Relaxed structures: F-43m ScNiBi(110) on I-42d CuGaS2(110)

3 cells of ScNiBi(110) on 2 of CuGaS2(110), with [1-1-2] along [1-10]; the film is strained by −1.1% and −2.5% in the plane and +1.5% along its normal. The learned potential PET-MAD placed the film on the substrate, for up to three pairs of terminations. DFT then relaxed up to 6 Å on each side of the interface, with the rest of the substrate held and the rest of the film rigid, and the same atoms of each slab alone.

The interface (33 Bi, 24 Cu, 24 Ga, 33 Ni, 48 S and 33 Sc atoms), relaxed in r2SCAN+rVV10:
195
Lattice="4.3727 6.0972 0 -8.5019 6.0972 0 0 0 60.48" pbc="T T F"
S -3.189 2.337 7.415
S -5.254 8.434 7.415
S -7.486 5.406 7.739
S -1.048 5.406 7.739
Cu -1.369 3.237 8.268
Ga -5.573 6.471 8.259
Ga 0.864 6.471 8.259
Cu -3.434 9.334 8.268
Cu -6.149 8.968 9.436
Cu 0.289 8.968 9.436
S 0.088 2.283 9.647
S -4.242 5.25 9.614
S 2.195 5.25 9.614
Ga -2.126 6.092 9.612
Ga 4.312 6.092 9.612
S -1.976 8.38 9.647
S -3.174 2.287 11.48
Ga -1.013 3.061 11.49
S -7.455 5.346 11.498
S -1.018 5.346 11.498
Cu -5.294 6.093 11.476
Cu 1.143 6.093 11.476
S -5.239 8.384 11.48
Ga -3.078 9.158 11.49
Cu 0 0 13.367
S 0.029 2.285 13.368
Ga -4.251 3.049 13.367
Ga 2.186 3.049 13.367
S -4.22 5.337 13.365
S 2.218 5.337 13.365
Cu -2.065 6.097 13.367
S -2.035 8.382 13.368
S -3.187 2.288 15.244
Cu -1.032 3.049 15.242
S -1.003 5.334 15.241
Ga -5.283 6.097 15.242
Ga 1.154 6.097 15.242
S -5.252 8.385 15.244
Cu -3.097 9.146 15.242
S -3.067 11.431 15.241
Ga 0 0 17.118
S 0.031 2.288 17.116
Cu -4.251 3.049 17.118
Cu 2.186 3.049 17.118
S -4.221 5.334 17.12
S 2.216 5.334 17.12
Ga -2.065 6.097 17.118
S -2.033 8.385 17.116
Ga -1.032 3.049 18.994
S -7.438 5.337 18.996
S -1.001 5.337 18.996
Cu -5.283 6.097 18.994
Cu 1.154 6.097 18.994
S -5.254 8.382 18.992
S 1.183 8.382 18.992
Ga -3.097 9.146 18.994
Cu 0 0 20.87
S 0.029 2.285 20.871
Ga -4.251 3.049 20.87
Ga 2.186 3.049 20.87
S -4.22 5.337 20.868
S 2.218 5.337 20.868
Cu -2.065 6.097 20.87
S -2.035 8.382 20.871
S -3.187 2.288 22.747
Cu -1.032 3.049 22.746
S -1.003 5.334 22.744
Ga -5.283 6.097 22.746
Ga 1.154 6.097 22.746
S -5.252 8.385 22.747
Cu -3.097 9.146 22.746
S -3.067 11.431 22.744
S -2.011 8.379 24.541
Ga -0.025 0.047 24.592
Cu 2.107 3.087 24.556
S -4.169 5.309 24.576
Cu 0.133 9.124 24.644
S -0.016 2.321 24.662
S 2.212 5.358 24.676
Ga -1.997 6.099 24.66
Cu -5.316 6.242 26.314
Ga -3.146 9.167 26.345
Ga -1.168 3.053 26.526
S -0.836 5.317 26.508
S -7.434 5.39 26.455
S 1.106 8.292 26.511
S -5.317 8.521 26.523
Cu 1.369 5.998 26.841
S -3.985 5.365 27.999
Cu 4.186 6.136 28.146
S -2.115 8.514 28.183
Cu -1.943 6.261 28.269
S -0.426 2.243 28.538
Ga -4.205 3.04 28.505
Ga -5.183 7.4 28.614
S 2.297 5.216 28.84
Sc 2.184 7.519 30.258
Sc -3.655 5.452 30.52
Sc -4.902 9.77 30.464
Bi -0.8 6.502 30.706
Bi -2.144 10.735 30.725
Ni -5.707 7.189 30.795
Ni 0.093 9.022 30.796
Ni 1.373 5.069 30.861
Bi 0.786 2.621 30.969
Ni -0.802 2.012 32.895
Bi -2.945 3.518 32.908
Bi 2.8 5.593 32.933
Ni -2.214 6.08 32.94
Bi -4.319 7.642 32.917
Sc -1.428 8.61 32.911
Ni -3.55 10.169 32.934
Sc -0.107 4.624 33.006
Sc -7.162 6.549 32.996
Bi 0.606 2.535 35.15
Sc -3.632 5.572 35.134
Sc 2.12 7.614 35.146
Sc -4.999 9.646 35.15
Ni 1.374 5.085 35.171
Bi -0.787 6.615 35.172
Ni -5.744 7.106 35.167
Ni 0.009 9.137 35.156
Bi -2.142 10.647 35.17
Ni -0.812 2.025 37.37
Bi -2.962 3.55 37.371
Sc -0.066 4.564 37.371
Bi 2.787 5.583 37.371
Ni -2.188 6.09 37.37
Sc -7.191 6.596 37.371
Bi -4.338 7.615 37.371
Sc -1.442 8.629 37.371
Ni -3.565 10.155 37.37
Bi 0.601 2.534 39.594
Ni 1.375 5.074 39.592
Sc -3.628 5.58 39.593
Bi -0.776 6.599 39.594
Ni -5.751 7.106 39.592
Sc 2.121 7.613 39.593
Ni -0.002 9.139 39.592
Sc -5.005 9.645 39.593
Bi -2.152 10.664 39.594
Ni -0.812 2.025 41.815
Bi -2.962 3.55 41.816
Sc -0.066 4.564 41.816
Bi 2.787 5.583 41.816
Ni -2.188 6.09 41.815
Sc -7.191 6.596 41.816
Bi -4.338 7.615 41.816
Sc -1.442 8.629 41.816
Ni -3.565 10.155 41.815
Bi 0.601 2.534 44.038
Ni 1.375 5.074 44.037
Sc -3.628 5.58 44.038
Bi -0.776 6.599 44.038
Ni -5.751 7.106 44.037
Sc 2.121 7.613 44.038
Ni -0.002 9.139 44.037
Sc -5.005 9.645 44.038
Bi -2.152 10.664 44.038
Ni -0.812 2.025 46.26
Bi -2.962 3.55 46.261
Sc -0.066 4.564 46.261
Bi 2.787 5.583 46.261
Ni -2.188 6.09 46.26
Sc -7.191 6.596 46.261
Bi -4.338 7.615 46.261
Sc -1.442 8.629 46.261
Ni -3.565 10.155 46.26
Bi 0.602 2.535 48.474
Ni 1.371 5.074 48.455
Sc -3.629 5.583 48.459
Bi -0.774 6.6 48.474
Ni -5.755 7.107 48.455
Sc 2.12 7.615 48.459
Ni -0.006 9.139 48.455
Sc -5.005 9.647 48.459
Bi -2.151 10.665 48.474
Bi -2.939 3.56 50.646
Bi 2.81 5.592 50.646
Bi -4.316 7.625 50.646
Ni -0.802 2.032 50.687
Sc -0.061 4.567 50.733
Ni -2.178 6.096 50.687
Sc -7.186 6.6 50.733
Sc -1.437 8.632 50.733
Ni -3.555 10.161 50.687
Ni 1.288 5.047 52.705
Ni -5.837 7.08 52.705
Ni -0.088 9.112 52.705
Sc -3.722 5.553 52.789
Sc 2.027 7.586 52.789
Sc -5.098 9.618 52.789
Bi 0.537 2.52 53.091
Bi -0.839 6.585 53.091
Bi -2.216 10.649 53.091

The strained slab of F-43m ScNiBi(110) alone (33 Bi, 33 Ni and 33 Sc atoms), relaxed in r2SCAN+rVV10:
99
Lattice="4.3727 6.0972 0 -8.5019 6.0972 0 0 0 35.84" pbc="T T F"
Bi 0.501 2.508 6.611
Bi -0.875 6.573 6.611
Bi -2.252 10.638 6.611
Ni 1.3 5.056 7.034
Sc -3.737 5.55 6.97
Ni -5.825 7.088 7.034
Sc 2.013 7.582 6.97
Ni -0.076 9.121 7.034
Sc -5.113 9.615 6.97
Ni -0.813 2.024 9.045
Sc -0.027 4.572 9.007
Ni -2.189 6.089 9.045
Sc -7.152 6.605 9.007
Sc -1.403 8.637 9.007
Ni -3.566 10.154 9.045
Bi -2.909 3.569 9.085
Bi 2.84 5.601 9.085
Bi -4.285 7.634 9.085
Bi 0.628 2.541 11.25
Bi -0.749 6.606 11.25
Bi -2.125 10.671 11.25
Ni 1.404 5.084 11.276
Sc -3.606 5.589 11.275
Ni -5.722 7.116 11.276
Sc 2.143 7.621 11.275
Ni 0.027 9.149 11.276
Sc -4.982 9.654 11.275
Ni -0.777 2.037 13.476
Bi -2.928 3.562 13.477
Sc -0.031 4.576 13.476
Bi 2.821 5.594 13.477
Ni -2.154 6.101 13.476
Sc -7.157 6.608 13.476
Bi -4.304 7.627 13.477
Sc -1.408 8.64 13.476
Ni -3.53 10.166 13.476
Bi 0.635 2.546 15.699
Ni 1.409 5.085 15.698
Sc -3.594 5.592 15.699
Bi -0.741 6.611 15.699
Ni -5.717 7.118 15.698
Sc 2.155 7.624 15.699
Ni 0.032 9.15 15.698
Sc -4.971 9.657 15.699
Bi -2.118 10.675 15.699
Ni -0.777 2.037 17.92
Bi -2.928 3.562 17.922
Sc -0.031 4.576 17.921
Bi 2.821 5.594 17.922
Ni -2.154 6.101 17.92
Sc -7.157 6.608 17.921
Bi -4.304 7.627 17.922
Sc -1.408 8.64 17.921
Ni -3.53 10.166 17.92
Bi 0.635 2.546 20.144
Ni 1.409 5.085 20.143
Sc -3.594 5.592 20.144
Bi -0.741 6.611 20.144
Ni -5.717 7.118 20.143
Sc 2.155 7.624 20.144
Ni 0.032 9.15 20.143
Sc -4.971 9.657 20.144
Bi -2.118 10.675 20.144
Ni -0.777 2.037 22.365
Bi -2.928 3.562 22.366
Sc -0.031 4.576 22.366
Bi 2.821 5.594 22.366
Ni -2.154 6.101 22.365
Sc -7.157 6.608 22.366
Bi -4.304 7.627 22.366
Sc -1.408 8.64 22.366
Ni -3.53 10.166 22.365
Bi 0.637 2.546 24.58
Ni 1.405 5.086 24.56
Sc -3.595 5.594 24.565
Bi -0.74 6.611 24.58
Ni -5.72 7.119 24.56
Sc 2.154 7.627 24.565
Ni 0.029 9.151 24.56
Sc -4.971 9.659 24.565
Bi -2.116 10.676 24.58
Ni -0.768 2.043 26.792
Bi -2.905 3.571 26.752
Sc -0.026 4.579 26.839
Bi 2.844 5.604 26.752
Ni -2.144 6.108 26.792
Sc -7.152 6.611 26.839
Bi -4.281 7.636 26.752
Sc -1.403 8.644 26.839
Ni -3.521 10.173 26.792
Ni 1.322 5.059 28.811
Ni -5.803 7.091 28.811
Ni -0.054 9.123 28.811
Sc -3.688 5.565 28.895
Sc 2.062 7.597 28.895
Sc -5.064 9.63 28.895
Bi 0.571 2.531 29.197
Bi -0.805 6.596 29.197
Bi -2.181 10.661 29.197
